Relaxed structures from a DFT study of a Si dangling bond (backed by two Si and one Ge, a model of the Pb1 centre) near the interface of SiO2 on Si0.75Ge0.25(001) strained to Si

They can include metastable forms and reference structures, such as a clean host or a free molecule. Learned potentials proposed many of the starting structures, and made any amorphous part.

A reaction's end (ClGe20H6O69Si113, net moment 1 μB), relaxed in r2SCAN:
209
Lattice="10.8886 0 0 0 10.8886 0 0.5327 0.1803 30.2467" pbc="T T T"
O 2.811 8.213 0.118
O 8.323 2.724 0.218
Si 4.407 4.127 0.612
Si 1.651 7.119 0.559
Si 3.936 9.333 0.59
Si 1.283 1.303 0.681
Si 7.25 1.579 0.736
Si 7.452 7.397 0.728
Si 9.145 9.121 0.715
Si 9.435 3.798 0.804
Si 2.807 5.43 1.809
Si 2.828 0.058 1.934
Si 8.316 5.542 1.937
Si 0.094 8.219 1.937
Si 5.577 8.22 1.909
Si 5.684 2.784 2.029
Si 0.041 2.627 2.145
Si 8.291 10.865 2.067
Si 4.197 6.792 3.224
Si 4.211 1.42 3.295
Si 1.495 4.089 3.285
Si 9.695 6.823 3.345
Si 1.468 9.573 3.308
Si 6.996 4.17 3.37
Si 6.846 9.568 3.376
Si 9.609 1.297 3.49
Si 2.864 8.189 4.621
Si 2.869 2.777 4.676
Ge 0.133 5.427 4.729
Ge 5.524 5.464 4.712
Si 8.29 8.204 4.678
Ge 5.502 0.038 4.759
Si 8.306 2.774 4.753
Ge 0.121 10.837 4.808
Ge 1.514 1.412 6.118
Ge 6.921 1.428 6.146
Si 4.18 4.096 6.124
Ge 1.526 6.853 6.097
Ge 6.934 6.859 6.113
Si 4.145 9.517 6.109
Si 9.655 4.078 6.152
Si 9.602 9.496 6.158
Si 11.006 2.739 7.526
Si 5.536 2.775 7.519
Si 2.857 5.463 7.508
Si 8.291 5.45 7.491
Si 5.532 8.211 7.497
Si 10.993 8.171 7.5
Si 2.836 10.891 7.503
Si 8.281 10.903 7.515
Si 4.175 1.398 8.846
Si 9.626 1.386 8.886
Si 1.501 4.084 8.861
Si 6.935 4.104 8.868
Si 4.191 6.847 8.878
Si 9.635 6.815 8.853
Si 1.465 9.531 8.857
Si 6.902 9.554 8.864
Si 2.868 2.757 10.243
Ge 10.983 5.416 10.233
Si 2.836 8.215 10.244
Si 8.276 8.186 10.197
Ge 5.514 10.927 10.247
Si 8.286 2.765 10.258
Ge 5.556 5.457 10.262
Ge 10.977 10.871 10.268
Ge 1.512 1.387 11.647
Ge 1.492 6.801 11.632
Si 9.575 9.494 11.63
Ge 6.887 1.435 11.676
Si 4.205 4.085 11.668
Si 9.631 4.088 11.673
Ge 6.953 6.853 11.672
Si 4.151 9.58 11.655
Si 11.017 2.742 13.008
Si 2.889 5.453 13.035
Si 10.905 8.093 12.97
Si 5.54 8.256 12.983
Si 8.219 10.861 12.985
Si 5.53 2.798 13.131
Si 8.304 5.45 13.073
Si 2.833 10.914 13.098
Si 9.601 1.344 14.257
Si 4.232 6.908 14.349
Si 1.382 9.428 14.256
Si 1.53 4.069 14.366
Si 6.868 9.554 14.413
Si 4.173 1.427 14.511
Si 6.946 4.166 14.492
Si 9.612 6.808 14.486
Si 10.883 10.755 15.54
Si 8.337 2.694 15.718
Si 2.759 8.18 15.671
Ge 11.057 5.4 15.793
Ge 5.719 5.759 15.826
Si 8.255 8.25 15.799
Si 3.018 2.986 15.874
Ge 5.543 10.929 15.886
O 1.158 0.77 16.271
Si 10.16 3.525 16.945
Si 7.254 1.185 17.134
Si 4.151 4.612 17.054
Si 1.765 6.588 17.087
Si 3.893 9.646 17.072
Si 9.405 9.806 17.077
Si 0.887 1.895 17.404
O 2.355 2.589 17.38
Ge 6.853 7.239 17.437
O 2.972 5.617 17.618
O 8.344 10.947 17.624
H 2.976 10.574 17.783
O 4.895 3.934 18.332
O 6.757 2.043 18.427
O 1.042 7.235 18.39
O 10.048 9.105 18.414
Si 5.268 8.588 18.575
O 0.464 1.128 18.763
Cl 10.13 3.884 19.002
O 7.397 4.581 19.002
Si 6.245 3.443 19.063
O 9.446 6.605 19.055
Si 10.59 7.746 19.125
Si 7.909 6.108 19.302
O 5.91 9.854 19.42
O 4.704 7.539 19.717
Si 11.002 1.136 20.342
O 5.863 3.162 20.592
O 9.399 1.067 20.663
O 11.002 8.081 20.651
O 7.731 6.327 20.917
Si 5.657 10.389 20.934
O 4.718 0.805 21.014
O 0.753 2.437 21.017
O 0.761 10.664 20.95
O 3.31 2.966 21.255
Si 4.532 7.659 21.332
Si 4.773 2.357 21.468
O 7.089 10.8 21.531
Si 10.965 9.367 21.631
O 1.586 4.884 21.678
O 3.018 7.218 21.699
O 4.903 9.191 21.74
Si 8.635 0.209 21.818
Si 1.837 3.27 21.852
O 9.405 9.68 21.948
O 5.514 6.672 22.143
Si 7.016 6.128 22.364
Si 2.344 6.016 22.553
O 7.017 4.577 22.847
O 5.285 2.529 22.995
O 0.849 9.072 23.009
O 8.73 1.009 23.213
O 3.526 5.225 23.328
O 1.653 2.759 23.371
O 7.694 6.999 23.554
H 10.04 4.053 23.701
O 1.378 6.619 23.694
Si 6.258 3.525 23.828
H 2.069 3.236 24.096
Si 0.687 7.989 24.192
O 10.032 7.679 24.452
Si 8.128 1.23 24.687
O 7.269 2.602 24.684
O 5.387 4.38 24.893
Si 3.965 5.133 24.871
Si 8.572 7.219 24.896
O 7.217 10.829 25.11
O 2.791 4.234 25.547
O 4.081 6.6 25.523
O 1.342 8.549 25.541
O 9.38 1.431 25.692
O 8.662 5.816 25.719
O 7.984 8.394 25.857
O 5.464 8.855 25.917
H 2.795 10.574 26.005
Si 6.91 9.583 26.112
O 0.778 2.727 26.366
Si 4.574 7.686 26.622
Si 2.144 9.423 26.639
Si 10.178 2.248 26.828
Si 2.056 3.594 26.836
O 9.351 3.609 27.165
Si 8.961 5.188 27.183
O 3.28 8.422 27.265
O 3.124 2.63 27.565
O 5.289 4.177 27.634
O 6.948 10.209 27.615
O 5.435 6.857 27.729
O 1.652 4.808 27.812
O 1.111 9.968 27.764
O 5.386 1.468 27.939
O 10.191 6.034 27.853
O 10.367 1.206 28.063
O 7.617 5.354 28.062
Si 4.58 2.837 28.23
Si 6.032 5.465 28.311
Si 6.166 0.251 28.685
Si 0.574 5.561 28.748
Si 11.034 10.788 28.77
O 9.92 9.773 29.384
O 1.357 6.776 29.474
H 7.703 7.345 29.539
O 5.11 10.21 29.494
O 7.225 0.951 29.678
O 4.436 3.127 29.819
O 10.896 4.495 29.814
O 5.758 5.392 29.915
H 2.34 2.441 29.95
O 0.967 0.369 30.076

A reaction's end (ClGe20H5O69Si113), relaxed in r2SCAN:
208
Lattice="10.8886 0 0 0 10.8886 0 0.5327 0.1803 30.2467" pbc="T T T"
O 2.811 8.213 0.144
O 8.324 2.724 0.244
Si 4.41 4.127 0.635
Si 1.652 7.119 0.585
Si 3.937 9.333 0.616
Si 1.284 1.302 0.706
Si 9.146 9.12 0.741
Si 7.251 1.578 0.761
Si 9.435 3.798 0.83
Si 7.453 7.396 0.753
Si 2.809 5.429 1.833
Si 5.578 8.219 1.935
Si 2.829 0.057 1.959
Si 8.316 5.542 1.964
Si 0.095 8.218 1.963
Si 5.685 2.783 2.054
Si 8.292 10.865 2.092
Si 0.042 2.627 2.17
Si 4.198 6.791 3.25
Si 4.212 1.419 3.32
Si 1.497 4.089 3.31
Si 1.469 9.572 3.334
Si 6.997 4.168 3.396
Si 9.696 6.823 3.371
Si 6.847 9.568 3.401
Si 9.61 1.297 3.515
Si 2.865 8.188 4.646
Si 2.87 2.776 4.702
Ge 5.525 5.463 4.737
Si 8.291 8.204 4.704
Ge 5.503 0.038 4.784
Si 8.306 2.773 4.777
Ge 0.134 5.426 4.754
Ge 0.121 10.837 4.833
Ge 1.514 1.412 6.143
Si 4.181 4.095 6.15
Ge 1.527 6.852 6.123
Ge 6.935 6.858 6.138
Si 4.146 9.517 6.134
Ge 6.922 1.428 6.171
Si 9.655 4.078 6.177
Si 9.602 9.496 6.183
Si 5.536 2.774 7.545
Si 8.292 5.449 7.516
Si 2.857 5.462 7.533
Si 5.533 8.21 7.522
Si 10.993 8.171 7.525
Si 2.836 10.89 7.528
Si 8.282 10.902 7.54
Si 11.007 2.738 7.55
Si 4.175 1.397 8.871
Si 9.627 1.385 8.911
Si 1.501 4.083 8.886
Si 6.935 4.103 8.893
Si 4.191 6.846 8.903
Si 9.635 6.814 8.878
Si 1.465 9.531 8.882
Si 6.902 9.553 8.889
Si 8.276 8.185 10.222
Si 2.868 2.756 10.268
Si 8.286 2.764 10.282
Ge 10.983 5.416 10.258
Ge 5.556 5.456 10.287
Si 2.836 8.215 10.269
Ge 5.514 10.926 10.271
Ge 10.977 10.871 10.292
Ge 1.513 1.386 11.672
Ge 6.887 1.435 11.7
Si 4.204 4.084 11.693
Si 9.63 4.087 11.697
Ge 1.492 6.801 11.657
Ge 6.953 6.852 11.697
Si 9.574 9.494 11.654
Si 4.151 9.58 11.68
Si 11.015 2.741 13.032
Si 10.905 8.093 12.994
Si 5.539 8.255 13.008
Si 8.217 10.86 13.008
Si 8.305 5.449 13.098
Si 2.889 5.452 13.06
Si 2.834 10.913 13.123
Si 5.529 2.797 13.156
Si 9.599 1.341 14.281
Si 1.384 9.427 14.281
Si 1.529 4.068 14.39
Si 4.232 6.906 14.374
Si 6.866 9.554 14.438
Si 4.173 1.427 14.536
Si 6.946 4.164 14.516
Si 9.612 6.808 14.51
Si 10.884 10.754 15.563
Si 8.337 2.693 15.742
Si 2.76 8.179 15.697
Ge 11.057 5.401 15.816
Si 8.255 8.25 15.823
Si 3.018 2.986 15.897
Ge 5.72 5.758 15.851
Ge 5.543 10.93 15.912
O 1.157 0.773 16.291
Si 10.16 3.526 16.968
Si 4.152 4.611 17.078
Si 1.766 6.587 17.112
Si 3.893 9.645 17.098
Si 9.407 9.806 17.101
Si 7.256 1.184 17.16
Si 0.886 1.896 17.425
O 2.355 2.589 17.403
Ge 6.854 7.239 17.462
O 2.974 5.615 17.643
O 8.347 10.946 17.649
H 2.974 10.573 17.807
O 4.897 3.93 18.354
O 1.042 7.23 18.417
O 10.049 9.102 18.437
O 6.761 2.041 18.456
Si 5.268 8.587 18.601
O 0.461 1.128 18.783
Cl 10.13 3.885 19.024
O 7.397 4.581 19.029
Si 6.246 3.441 19.088
O 9.445 6.604 19.084
Si 10.59 7.743 19.15
Si 7.908 6.108 19.33
O 5.909 9.854 19.445
O 4.707 7.538 19.745
Si 11.002 1.138 20.363
O 5.86 3.161 20.617
O 9.399 1.071 20.687
O 11.002 8.082 20.675
O 7.728 6.327 20.944
O 4.717 0.804 21.041
O 0.754 2.44 21.035
Si 5.659 10.389 20.96
O 0.761 10.665 20.97
O 3.308 2.965 21.288
Si 4.534 7.658 21.359
Si 4.772 2.356 21.495
O 7.09 10.803 21.556
O 1.587 4.888 21.695
O 3.019 7.221 21.725
Si 10.966 9.369 21.653
Si 8.636 0.212 21.843
O 4.909 9.189 21.768
Si 1.833 3.274 21.876
O 9.405 9.683 21.971
O 5.512 6.669 22.172
Si 7.014 6.126 22.391
Si 2.342 6.018 22.575
O 7.02 4.575 22.874
O 5.287 2.527 23.021
O 0.851 9.076 23.031
O 8.731 1.01 23.238
O 1.631 2.773 23.396
O 3.521 5.225 23.352
O 7.694 6.999 23.579
O 1.373 6.62 23.715
Si 6.258 3.524 23.854
H 2.062 3.238 24.121
Si 0.686 7.993 24.214
O 10.031 7.688 24.474
Si 8.129 1.23 24.713
O 7.268 2.601 24.71
O 5.385 4.381 24.916
Si 3.962 5.133 24.894
Si 8.574 7.219 24.92
O 7.22 10.826 25.136
O 4.08 6.601 25.546
O 2.789 4.235 25.573
O 1.343 8.551 25.562
O 9.381 1.432 25.718
O 8.674 5.813 25.737
O 7.982 8.389 25.885
O 5.464 8.855 25.941
H 2.796 10.574 26.031
Si 6.911 9.581 26.138
O 0.779 2.726 26.394
Si 4.572 7.686 26.645
Si 2.144 9.423 26.663
Si 10.178 2.248 26.855
Si 2.057 3.593 26.863
O 9.352 3.609 27.191
Si 8.964 5.188 27.205
O 3.279 8.421 27.288
O 3.127 2.629 27.589
O 6.949 10.207 27.641
O 5.292 4.176 27.658
O 1.654 4.806 27.84
O 5.433 6.856 27.752
O 1.111 9.968 27.788
O 10.193 6.034 27.877
O 5.388 1.467 27.964
O 10.366 1.205 28.09
O 7.618 5.359 28.079
Si 4.582 2.836 28.254
Si 6.033 5.464 28.333
Si 6.167 0.25 28.711
Si 0.576 5.561 28.774
Si 11.034 10.786 28.795
O 9.92 9.772 29.409
O 1.358 6.777 29.499
O 5.111 10.21 29.52
H 7.705 7.343 29.564
O 7.227 0.95 29.703
O 4.436 3.127 29.843
O 10.896 4.496 29.84
O 5.762 5.391 29.938
H 2.342 2.438 29.975
O 0.968 0.367 30.101

A reaction's end (ClGe20H6O69Si113, net moment 1 μB), relaxed in HSE06:
209
Lattice="10.8886 0 0 0 10.8886 0 0.5327 0.1803 30.2467" pbc="T T T"
O 2.819 8.194 0.151
O 8.317 2.716 0.25
Si 4.394 4.122 0.628
Si 1.661 7.099 0.586
Si 3.935 9.319 0.621
Si 1.28 1.272 0.687
Si 7.243 1.569 0.749
Si 9.149 9.111 0.734
Si 9.434 3.784 0.829
Si 7.459 7.385 0.759
Si 2.815 5.423 1.841
Si 0.096 8.202 1.949
Si 5.583 8.207 1.929
Si 2.817 0.033 1.956
Si 5.672 2.767 2.035
Si 8.318 5.527 1.961
Si 8.29 10.854 2.076
Si 0.05 2.608 2.152
Si 4.206 6.782 3.243
Si 4.207 1.402 3.304
Si 1.502 4.071 3.297
Si 1.468 9.55 3.326
Si 6.992 4.15 3.375
Si 9.7 6.809 3.357
Si 6.854 9.554 3.387
Si 9.613 1.282 3.494
Si 2.873 8.175 4.632
Si 2.875 2.763 4.687
Ge 0.142 5.412 4.735
Ge 5.533 5.449 4.722
Si 8.299 8.191 4.684
Si 8.311 2.76 4.75
Ge 0.122 10.823 4.816
Ge 5.507 10.914 4.763
Ge 1.519 1.399 6.125
Ge 6.932 1.413 6.146
Si 4.19 4.08 6.131
Si 9.661 4.061 6.15
Ge 1.539 6.835 6.103
Ge 6.947 6.843 6.119
Si 4.155 9.502 6.114
Si 9.609 9.479 6.164
Si 11.013 2.731 7.528
Si 5.55 2.761 7.518
Si 2.872 5.449 7.513
Si 8.306 5.43 7.489
Si 5.545 8.198 7.498
Si 11.006 8.157 7.499
Si 2.847 10.875 7.501
Si 8.294 10.889 7.515
Si 4.188 1.384 8.835
Si 9.655 6.793 8.844
Si 9.637 1.375 8.883
Si 1.515 4.073 8.86
Si 6.953 4.084 8.865
Si 4.206 6.835 8.877
Si 1.48 9.516 8.852
Si 6.919 9.538 8.859
Si 2.884 2.742 10.229
Ge 11.008 5.412 10.237
Si 2.852 8.205 10.24
Si 8.301 8.164 10.177
Ge 5.529 10.914 10.232
Si 8.3 2.748 10.259
Ge 5.576 5.441 10.251
Ge 10.999 10.866 10.255
Ge 1.539 1.375 11.641
Si 4.216 4.071 11.65
Ge 1.517 6.801 11.644
Si 9.601 9.476 11.599
Si 4.167 9.573 11.643
Ge 6.889 1.419 11.672
Si 9.661 4.066 11.663
Ge 6.983 6.833 11.653
Si 5.558 8.236 12.946
Si 8.231 10.819 12.939
Si 11.044 2.724 13.006
Si 2.914 5.432 13.03
Si 8.342 5.433 13.049
Si 10.943 8.126 12.972
Si 5.524 2.788 13.12
Si 2.866 10.911 13.097
Si 9.621 1.285 14.196
Si 4.275 6.886 14.322
Si 1.432 9.448 14.287
Si 1.556 4.053 14.373
Si 6.974 4.135 14.441
Si 9.649 6.812 14.442
Si 6.884 9.521 14.372
Si 4.173 1.431 14.53
Si 8.374 2.655 15.624
Si 10.902 10.766 15.553
Si 2.824 8.16 15.653
Ge 11.097 5.438 15.763
Ge 5.778 5.738 15.787
Si 8.264 8.208 15.751
Ge 5.59 10.918 15.835
Si 3.004 2.978 15.931
O 1.022 0.92 16.31
Si 10.03 3.667 16.891
Si 4.23 4.597 17.047
Si 3.984 9.615 17.037
Si 9.42 9.74 17.029
Si 7.317 1.152 17.072
Si 1.842 6.575 17.076
Si 0.75 2.061 17.43
O 2.256 2.678 17.415
Ge 6.955 7.156 17.459
O 3.052 5.608 17.605
O 8.382 10.898 17.575
H 3.054 10.54 17.74
O 5.088 4.007 18.303
O 10 8.944 18.342
O 6.817 2 18.368
O 1.126 7.216 18.388
Si 5.366 8.571 18.553
O 11.159 1.278 18.758
Si 6.398 3.41 19.03
O 7.667 4.433 19.033
Si 10.652 7.672 19.111
O 9.628 6.405 19.159
Si 8.054 5.995 19.331
O 5.983 9.855 19.39
O 4.75 7.569 19.702
Si 10.946 1.269 20.352
O 5.967 3.135 20.547
O 11.058 8.15 20.599
O 9.369 1.243 20.759
O 4.686 0.848 20.868
O 0.779 2.596 20.89
O 7.738 6.267 20.912
Si 5.657 10.451 20.864
O 0.71 10.782 20.918
O 3.371 3.082 21.063
Si 4.57 7.733 21.305
Si 4.79 2.387 21.352
O 7.047 10.93 21.509
Si 10.929 9.449 21.55
Si 1.929 3.322 21.745
O 1.629 4.947 21.696
O 3.062 7.276 21.668
O 4.891 9.278 21.688
Si 8.601 0.266 21.812
O 9.345 9.72 21.764
O 5.565 6.801 22.145
H 10.783 4.835 22.404
Si 7.018 6.146 22.368
Si 2.39 6.109 22.552
O 5.205 2.518 22.909
O 6.834 4.619 22.863
O 0.747 9.175 22.964
Cl 9.785 4.373 23.079
O 1.846 2.692 23.221
O 8.74 0.886 23.284
O 3.543 5.313 23.347
O 1.382 6.74 23.629
O 7.737 6.989 23.553
Si 6.148 3.493 23.794
H 2.117 3.183 24
Si 0.669 8.093 24.154
O 10.045 7.736 24.499
O 7.21 2.575 24.584
Si 8.068 1.212 24.704
O 5.265 4.246 24.92
Si 3.913 5.11 24.896
Si 8.583 7.244 24.908
O 7.128 10.845 25.149
O 2.676 4.245 25.501
O 1.385 8.679 25.456
O 4.082 6.543 25.596
O 9.282 1.463 25.738
O 8.67 5.869 25.768
O 7.954 8.423 25.837
O 5.429 8.827 25.954
Si 6.862 9.581 26.134
H 2.854 10.629 26.11
O 0.738 2.692 26.375
Si 2.146 9.462 26.645
Si 4.542 7.665 26.667
Si 2.004 3.587 26.817
Si 10.13 2.253 26.852
O 9.346 3.638 27.192
Si 8.955 5.217 27.219
O 3.228 8.4 27.265
O 3.119 2.665 27.528
O 6.902 10.204 27.637
O 5.296 4.184 27.659
O 1.071 9.97 27.746
O 1.601 4.791 27.801
O 5.4 6.863 27.793
O 10.174 6.05 27.915
O 5.35 1.474 27.978
O 10.325 1.197 28.074
O 7.603 5.378 28.081
Si 4.556 2.856 28.237
Si 6.022 5.47 28.346
Si 6.139 0.256 28.711
Si 0.566 5.547 28.776
Si 11.008 10.781 28.77
O 9.913 9.759 29.401
O 1.383 6.736 29.503
O 5.098 10.217 29.535
H 7.712 7.329 29.573
O 7.211 0.954 29.688
O 4.384 3.16 29.819
O 10.897 4.481 29.843
O 5.764 5.38 29.948
H 2.363 2.394 29.96
O 0.954 0.361 30.067

A reaction's end (ClGe20H6O69Si113, net moment 1 μB), relaxed in HSE06:
209
Lattice="10.8886 0 0 0 10.8886 0 0.5327 0.1803 30.2467" pbc="T T T"
O 2.821 8.202 0.149
O 8.323 2.722 0.251
Si 4.414 4.132 0.624
Si 1.663 7.108 0.583
Si 3.943 9.324 0.617
Si 1.288 1.287 0.695
Si 9.156 9.119 0.737
Si 7.251 1.574 0.754
Si 9.438 3.791 0.831
Si 7.464 7.391 0.76
Si 2.822 5.429 1.833
Si 5.585 8.212 1.931
Si 2.824 0.04 1.954
Si 5.682 2.777 2.039
Si 8.321 5.534 1.964
Si 0.101 8.208 1.953
Si 8.295 10.86 2.082
Si 0.05 2.615 2.159
Si 4.205 6.789 3.244
Si 4.21 1.412 3.303
Si 1.505 4.08 3.295
Si 1.472 9.559 3.327
Si 6.997 4.159 3.383
Si 9.701 6.817 3.361
Si 6.854 9.562 3.389
Si 9.613 1.291 3.502
Si 2.87 8.182 4.635
Si 2.874 2.77 4.686
Ge 0.141 5.418 4.737
Ge 5.529 5.456 4.725
Si 8.296 8.199 4.687
Ge 5.504 0.033 4.766
Si 8.31 2.768 4.76
Ge 0.123 10.828 4.819
Ge 1.518 1.405 6.126
Si 4.183 4.088 6.134
Ge 1.532 6.844 6.107
Ge 6.94 6.852 6.121
Si 4.15 9.511 6.118
Ge 6.925 1.422 6.152
Si 9.659 4.071 6.157
Si 9.604 9.489 6.167
Si 11.009 2.732 7.529
Si 5.54 2.769 7.523
Si 8.298 5.442 7.494
Si 2.862 5.454 7.515
Si 5.536 8.205 7.502
Si 10.996 8.164 7.503
Si 2.841 10.883 7.508
Si 8.285 10.896 7.519
Si 4.179 1.393 8.846
Si 9.629 1.38 8.886
Si 1.505 4.076 8.862
Si 6.941 4.096 8.867
Si 4.194 6.842 8.879
Si 9.638 6.809 8.853
Si 1.469 9.523 8.856
Si 6.906 9.547 8.865
Si 2.872 2.75 10.239
Ge 10.988 5.412 10.23
Si 2.838 8.209 10.242
Si 8.28 8.179 10.193
Ge 5.519 10.922 10.245
Si 8.289 2.758 10.255
Ge 5.561 5.45 10.257
Ge 10.98 10.864 10.262
Ge 1.517 1.379 11.639
Ge 1.497 6.795 11.632
Si 9.578 9.486 11.623
Si 4.151 9.575 11.649
Ge 6.891 1.43 11.676
Si 4.209 4.078 11.661
Si 9.632 4.083 11.665
Ge 6.956 6.848 11.666
Si 11.019 2.738 12.992
Si 2.898 5.445 13.027
Si 10.907 8.091 12.965
Si 5.538 8.251 12.972
Si 8.226 10.85 12.977
Si 5.53 2.793 13.125
Si 8.306 5.444 13.062
Si 2.836 10.907 13.091
Si 9.609 1.339 14.24
Si 1.533 4.061 14.347
Si 4.235 6.903 14.339
Si 1.387 9.425 14.25
Si 6.866 9.546 14.398
Si 4.172 1.422 14.5
Si 6.947 4.162 14.478
Si 9.608 6.805 14.471
Si 10.883 10.751 15.526
Si 8.339 2.685 15.688
Si 2.763 8.172 15.661
Ge 11.061 5.396 15.762
Ge 5.723 5.758 15.816
Si 8.243 8.238 15.784
Si 3.012 2.978 15.859
Ge 5.544 10.922 15.87
O 1.149 0.746 16.285
Si 10.162 3.519 16.906
Si 4.147 4.606 17.035
Si 9.394 9.799 17.046
Si 7.256 1.185 17.109
Si 1.763 6.58 17.069
Si 3.9 9.636 17.062
Si 0.881 1.892 17.393
O 2.348 2.581 17.358
Ge 6.855 7.231 17.44
O 2.969 5.61 17.595
O 8.342 10.944 17.592
H 2.982 10.566 17.765
O 4.898 3.932 18.308
O 6.763 2.056 18.392
O 1.028 7.223 18.363
O 10.043 9.092 18.372
Si 5.269 8.588 18.577
O 0.45 1.159 18.765
Si 6.242 3.441 19.046
Cl 10.112 3.896 18.95
O 7.387 4.585 19.011
O 9.443 6.616 19.083
Si 10.59 7.752 19.107
Si 7.911 6.104 19.315
O 5.902 9.859 19.416
O 4.71 7.549 19.727
Si 10.992 1.175 20.342
O 5.85 3.144 20.567
O 11.026 8.123 20.614
O 9.393 1.106 20.677
O 7.726 6.316 20.927
Si 5.653 10.399 20.926
O 4.701 0.803 21.004
O 0.741 2.482 21.003
O 0.754 10.707 20.951
O 3.3 2.972 21.24
Si 4.542 7.673 21.34
Si 4.758 2.355 21.449
O 7.083 10.825 21.513
Si 10.962 9.397 21.603
O 1.597 4.905 21.686
O 3.032 7.231 21.706
O 4.911 9.204 21.742
Si 8.628 0.221 21.809
Si 1.836 3.29 21.846
O 9.395 9.691 21.898
O 5.527 6.7 22.159
Si 7.017 6.131 22.376
Si 2.346 6.04 22.561
O 6.985 4.581 22.855
O 5.269 2.527 22.974
O 0.827 9.099 22.988
O 8.725 0.976 23.226
H 9.924 4.213 23.344
O 3.516 5.249 23.348
O 1.653 2.766 23.357
O 7.718 6.983 23.564
O 1.369 6.655 23.682
Si 6.233 3.514 23.82
H 2.058 3.238 24.088
Si 0.683 8.027 24.18
O 10.036 7.717 24.47
Si 8.116 1.224 24.691
O 7.249 2.587 24.659
O 5.356 4.344 24.897
Si 3.952 5.126 24.885
Si 8.585 7.229 24.908
O 7.209 10.83 25.135
O 4.094 6.584 25.547
O 1.359 8.601 25.509
O 2.767 4.24 25.555
O 9.364 1.452 25.692
O 8.699 5.834 25.738
O 7.973 8.397 25.861
O 5.46 8.848 25.942
H 2.817 10.598 26.049
Si 6.902 9.583 26.13
O 0.776 2.716 26.383
Si 4.568 7.678 26.64
Si 2.147 9.437 26.643
Si 10.17 2.248 26.834
Si 2.048 3.59 26.846
O 9.358 3.616 27.176
Si 8.972 5.195 27.199
O 3.265 8.413 27.26
O 3.131 2.641 27.569
O 6.933 10.209 27.632
O 5.305 4.171 27.651
O 1.638 4.793 27.829
O 5.421 6.852 27.753
O 1.1 9.961 27.763
O 10.193 6.03 27.891
O 5.376 1.467 27.976
O 10.351 1.189 28.055
O 7.618 5.368 28.057
Si 4.579 2.844 28.246
Si 6.036 5.464 28.324
Si 6.163 0.25 28.71
Si 0.577 5.549 28.777
Si 11.029 10.783 28.771
O 9.929 9.768 29.407
O 1.375 6.752 29.503
O 5.119 10.209 29.53
H 7.72 7.331 29.573
O 7.226 0.951 29.695
O 4.42 3.149 29.829
O 10.899 4.492 29.847
O 5.774 5.386 29.928
H 2.377 2.423 29.985
O 0.969 0.38 30.065
